Relaxed structures: R-3m KErTe2(10-14) on F-43m GaAs(110)

3 cells of KErTe2(10-14) on 6 of GaAs(110), with [20-2-1] along [1-1-1]; the film is strained by +4.2% and +2.1% in the plane and −0.9% along its normal. The learned potential PET-MAD placed the film on the substrate, for up to three pairs of terminations. DFT then relaxed up to 6 Å on each side of the interface, with the rest of the substrate held and the rest of the film rigid, and the same atoms of each slab alone.

The interface (72 As, 18 Er, 72 Ga, 18 K and 36 Te atoms), relaxed in r2SCAN+rVV10:
216
Lattice="7.9899 5.6497 0 -7.9899 11.2994 0 0 0 56" pbc="T T F"
As -0.008 1.229 7.237
As -4.003 6.878 7.237
As -0.008 6.878 7.237
As 3.987 6.878 7.237
As -4.003 12.528 7.237
As -0.008 12.528 7.237
Ga 1.99 2.421 7.906
Ga -2.005 8.071 7.906
Ga 1.99 8.071 7.906
Ga 5.985 8.071 7.906
Ga -2.005 13.72 7.906
Ga 1.99 13.72 7.906
Ga -0.001 0.015 9.391
Ga -3.996 5.665 9.391
Ga -0.001 5.665 9.391
Ga 3.994 5.665 9.391
Ga -3.996 11.314 9.391
Ga -0.001 11.314 9.391
As -2 4.246 9.491
As 1.995 4.246 9.491
As 5.99 4.246 9.491
As -5.995 9.896 9.491
As -2 9.896 9.491
As 1.995 9.896 9.491
As -0.001 1.387 11.457
Ga 1.997 2.811 11.488
As -3.996 7.037 11.457
As -0.001 7.037 11.457
As 3.994 7.037 11.457
Ga -1.998 8.46 11.488
Ga 1.997 8.46 11.488
Ga 5.992 8.46 11.488
As -3.996 12.687 11.457
As -0.001 12.687 11.457
Ga -1.998 14.11 11.488
Ga 1.997 14.11 11.488
Ga 0 0 13.47
As -1.998 4.237 13.47
As 1.998 4.237 13.47
As 5.992 4.237 13.47
Ga -3.995 5.65 13.47
Ga 0 5.65 13.47
Ga 3.995 5.65 13.47
As -5.992 9.887 13.47
As -1.997 9.887 13.47
As 1.997 9.887 13.47
Ga -3.995 11.299 13.47
Ga 0 11.299 13.47
As 0 1.412 15.467
Ga -1.997 2.825 15.467
Ga 1.998 2.825 15.467
As -3.995 7.062 15.467
As 0 7.062 15.467
As 3.995 7.062 15.467
Ga -5.992 8.475 15.467
Ga -1.998 8.475 15.467
Ga 1.998 8.475 15.467
As -3.995 12.712 15.467
As 0 12.712 15.467
Ga -1.998 14.124 15.467
Ga 0 0 17.465
As -1.998 4.237 17.465
As 1.998 4.237 17.465
As 5.992 4.237 17.465
Ga -3.995 5.65 17.465
Ga 0 5.65 17.465
Ga 3.995 5.65 17.465
As -5.992 9.887 17.465
As -1.997 9.887 17.465
As 1.997 9.887 17.465
Ga -3.995 11.299 17.465
Ga 0 11.299 17.465
As 0 1.412 19.462
Ga -1.997 2.825 19.462
Ga 1.998 2.825 19.462
As -3.995 7.062 19.462
As 0 7.062 19.462
As 3.995 7.062 19.462
Ga -5.992 8.475 19.462
Ga -1.998 8.475 19.462
Ga 1.998 8.475 19.462
As -3.995 12.712 19.462
As 0 12.712 19.462
Ga -1.998 14.124 19.462
Ga 0 0 21.46
As -1.998 4.237 21.46
As 1.998 4.237 21.46
As 5.992 4.237 21.46
Ga -3.995 5.65 21.46
Ga 0 5.65 21.46
Ga 3.995 5.65 21.46
As -5.992 9.887 21.46
As -1.997 9.887 21.46
As 1.997 9.887 21.46
Ga -3.995 11.299 21.46
Ga 0 11.299 21.46
As 0 1.412 23.457
Ga -1.997 2.825 23.457
Ga 1.998 2.825 23.457
As -3.995 7.062 23.457
As 0 7.062 23.457
As 3.995 7.062 23.457
Ga -5.992 8.475 23.457
Ga -1.998 8.475 23.457
Ga 1.998 8.475 23.457
As -3.995 12.712 23.457
As 0 12.712 23.457
Ga -1.998 14.124 23.457
As 6.005 4.26 25.443
Ga -3.958 5.596 25.431
Ga 3.98 5.64 25.447
As 2.014 9.878 25.445
Ga -4.002 11.301 25.417
Ga 0.011 11.286 25.435
Ga 0.005 0.032 25.503
As -1.975 4.171 25.515
As 1.964 4.247 25.453
Ga -0.022 5.666 25.466
As -5.997 9.884 25.458
As -2.004 9.89 25.455
As -4.044 12.887 27.306
As -3.954 6.984 27.435
Ga -5.876 8.446 27.44
Ga -2.004 8.442 27.435
As 0.026 12.756 27.434
Ga 1.879 2.927 27.517
As 3.967 7.025 27.489
As 0.001 7.059 27.46
Ga 1.97 8.482 27.452
Ga -1.97 14.187 27.462
As 0.015 1.358 27.6
Ga 5.991 8.396 27.573
Ga -4.012 11.056 28.765
Ga -0.036 10.905 28.977
Ga 3.984 5.178 29.071
As -1.952 4.421 29.397
As -5.815 9.691 29.542
As -2.125 9.819 29.519
Ga 3.851 11.253 29.455
Ga 0.124 16.678 29.49
As 1.865 4.18 29.607
As 1.944 9.722 29.563
As -1.933 15.327 29.619
Ga 0.046 6.033 29.733
Te -1.558 3.448 31.827
Te -4.084 6.941 31.859
K -0.028 13.234 31.99
Er -3.863 10.066 32.078
Te -7.217 11.318 32.172
Er 1.607 2.912 32.285
K 5.331 5.444 32.437
Er -1.024 6.608 32.433
Te -3.558 13.13 32.415
K 2.774 9.249 32.538
Te 1.964 5.94 32.709
Te -0.805 9.615 32.675
Te -4.049 10.083 35.215
Te 1.335 2.685 35.337
Te -1.315 6.363 35.425
K 5.724 8.535 35.536
K 3.034 12.305 35.478
Er -3.612 13.197 35.52
K 0.385 16.101 35.548
Er 1.744 5.741 35.64
Er -0.974 9.505 35.622
Te -0.58 12.602 35.7
Te 4.801 5.007 35.761
Te 2.114 8.857 35.802
Te 1.685 5.668 38.63
Te -0.978 9.435 38.63
Te -3.641 13.201 38.63
K 0.736 2.217 38.789
Er 4.733 5.037 38.789
K -1.927 5.983 38.789
Er 2.07 8.804 38.789
K -4.59 9.75 38.789
Er -0.594 12.57 38.789
Te 5.113 8.177 38.949
Te 2.45 11.943 38.949
Te -0.213 15.71 38.949
Te 4.723 4.991 41.844
Te 2.059 8.758 41.844
Te -0.604 12.524 41.844
K 1.11 5.306 42.004
Er 5.107 8.126 42.004
K -1.553 9.073 42.004
Er 2.443 11.893 42.004
K -4.216 12.839 42.004
Er -0.22 15.659 42.004
Te 0.161 1.85 42.164
Te -2.503 5.616 42.164
Te -5.166 9.383 42.164
Te 5.08 8.133 45.117
Te 2.417 11.9 45.117
Te -0.246 15.666 45.117
Er 0.136 1.812 45.269
K 4.176 4.668 45.277
Te 0.572 4.948 45.276
Er -2.527 5.579 45.269
K 1.513 8.435 45.277
Te -2.092 8.714 45.276
Er -5.191 9.345 45.269
K -1.15 12.201 45.277
Te -4.755 12.48 45.276
Er 0.673 5.021 48.229
Er -1.99 8.787 48.229
Er -4.653 12.553 48.229
Te 0.243 1.889 48.357
Te -2.42 5.655 48.357
Te -5.084 9.422 48.357
K 4.578 7.778 48.588
K 1.914 11.544 48.588
K -0.749 15.311 48.588
Te 3.607 4.267 48.701
Te 0.944 8.034 48.701
Te -1.72 11.8 48.701

The strained slab of R-3m KErTe2(10-14) alone (18 Er, 18 K and 36 Te atoms), relaxed in r2SCAN+rVV10:
72
Lattice="7.9899 5.6497 0 -7.9899 11.2994 0 0 0 30.24" pbc="T T F"
Te -1.651 3.346 6.847
Te -4.315 7.113 6.847
Te -6.978 10.879 6.847
K 5.333 5.461 6.918
K 2.67 9.227 6.918
K 0.007 12.994 6.918
Te 1.668 5.693 7.208
Te -0.996 9.459 7.208
Te -3.659 13.226 7.208
Er 1.261 2.581 7.345
Er -1.403 6.347 7.345
Er -4.066 10.113 7.345
K 5.723 8.564 10.246
K 3.06 12.33 10.246
K 0.396 16.097 10.246
Te 1.366 2.653 10.258
Er 1.782 5.772 10.274
Te -1.298 6.42 10.258
Er -0.881 9.539 10.274
Te -3.961 10.186 10.258
Er -3.545 13.305 10.274
Te 4.805 5.088 10.425
Te 2.142 8.855 10.425
Te -0.521 12.621 10.425
Te 1.746 5.728 13.353
Te -0.918 9.494 13.353
Te -3.581 13.261 13.353
K 0.797 2.276 13.512
Er 4.793 5.097 13.512
K -1.867 6.043 13.512
Er 2.13 8.863 13.512
K -4.53 9.809 13.512
Er -0.533 12.63 13.512
Te 5.174 8.236 13.672
Te 2.51 12.002 13.672
Te -0.153 15.769 13.672
Te 4.783 5.051 16.567
Te 2.12 8.817 16.567
Te -0.544 12.583 16.567
K 1.171 5.366 16.726
Er 5.167 8.186 16.727
K -1.493 9.132 16.726
Er 2.504 11.952 16.727
K -4.156 12.899 16.726
Er -0.16 15.719 16.727
Te 0.221 1.909 16.887
Te -2.442 5.676 16.887
Te -5.106 9.442 16.887
Te 5.14 8.193 19.84
Te 2.477 11.959 19.84
Te -0.186 15.726 19.84
Er 0.196 1.871 19.992
K 4.237 4.728 20
Te 0.632 5.007 19.998
Er -2.467 5.638 19.992
K 1.573 8.494 20
Te -2.031 8.774 19.998
Er -5.13 9.404 19.992
K -1.09 12.261 20
Te -4.695 12.54 19.998
Er 0.734 5.08 22.952
Er -1.93 8.846 22.952
Er -4.593 12.613 22.952
Te 0.303 1.948 23.079
Te -2.36 5.715 23.079
Te -5.023 9.481 23.079
K 4.638 7.837 23.311
K 1.975 11.604 23.311
K -0.689 15.37 23.311
Te 3.667 4.327 23.424
Te 1.004 8.093 23.424
Te -1.659 11.86 23.424
